Relaxed crystal structures

CaAgPb (P-6m2), relaxed in r2SCAN:
{"group": "P-6m2", "cell": {"a": 4.898, "c": 11.142}, "sites": [["Ca", "1a", 0, 0, 0], ["Ca", "2g", 0, 0, 0.3328], ["Ag", "1d", "1/3", "2/3", 0.5], ["Ag", "2i", "2/3", "1/3", 0.1959], ["Pb", "1f", "2/3", "1/3", 0.5], ["Pb", "2h", "1/3", "2/3", 0.1492]]}

CaAgSn (Pnma), relaxed in r2SCAN:
{"group": "Pnma", "cell": {"a": 7.496, "b": 4.78, "c": 8.242}, "sites": [["Ca", "4c", 0.0028, 0.25, 0.7094], ["Ag", "4c", 0.3055, 0.25, 0.4185], ["Sn", "4c", 0.2034, 0.25, 0.0905]]}

CaNiGe (Pnma), no spin, relaxed in r2SCAN:
{"group": "Pnma", "cell": {"a": 7.055, "b": 4.309, "c": 7.029}, "sites": [["Ca", "4c", -0.0114, 0.25, 0.6891], ["Ni", "4c", 0.1671, 0.25, 0.0817], ["Ge", "4c", 0.3143, 0.25, 0.405]]}

CaNiSi (Pnma), relaxed in r2SCAN:
{"group": "Pnma", "cell": {"a": 7.015, "b": 4.268, "c": 6.79}, "sites": [["Ca", "4c", 0.0138, 0.25, 0.6807], ["Ni", "4c", 0.3428, 0.25, 0.418], ["Si", "4c", 0.1812, 0.25, 0.1001]]}

CaCoSi (P4/nmm), no spin, relaxed in r2SCAN:
{"group": "P4/nmm", "origin": 2, "cell": {"a": 3.864, "c": 7.689}, "sites": [["Ca", "2c", 0.25, 0.25, 0.6874], ["Co", "2a", 0.75, 0.25, 0], ["Si", "2c", 0.25, 0.25, 0.1515]]}

CaNiSb (Pnma), relaxed in r2SCAN:
{"group": "Pnma", "cell": {"a": 7.336, "b": 4.459, "c": 7.557}, "sites": [["Ca", "4c", 0.0112, 0.25, 0.6988], ["Ni", "4c", 0.3249, 0.25, 0.4196], ["Sb", "4c", 0.1943, 0.25, 0.0936]]}

CaNiBi (Pnma), relaxed in r2SCAN:
{"group": "Pnma", "cell": {"a": 7.438, "b": 4.577, "c": 7.771}, "sites": [["Ca", "4c", 0.0116, 0.25, 0.702], ["Ni", "4c", 0.3187, 0.25, 0.4196], ["Bi", "4c", 0.195, 0.25, 0.0928]]}

CaGeSi (P3m1), relaxed in r2SCAN:
{"group": "P3m1", "cell": {"a": 3.938, "c": 4.964}, "sites": [["Ca", "1a", 0, 0, 0], ["Si", "1b", "1/3", "2/3", 0.4018], ["Ge", "1c", "2/3", "1/3", 0.5925]]}
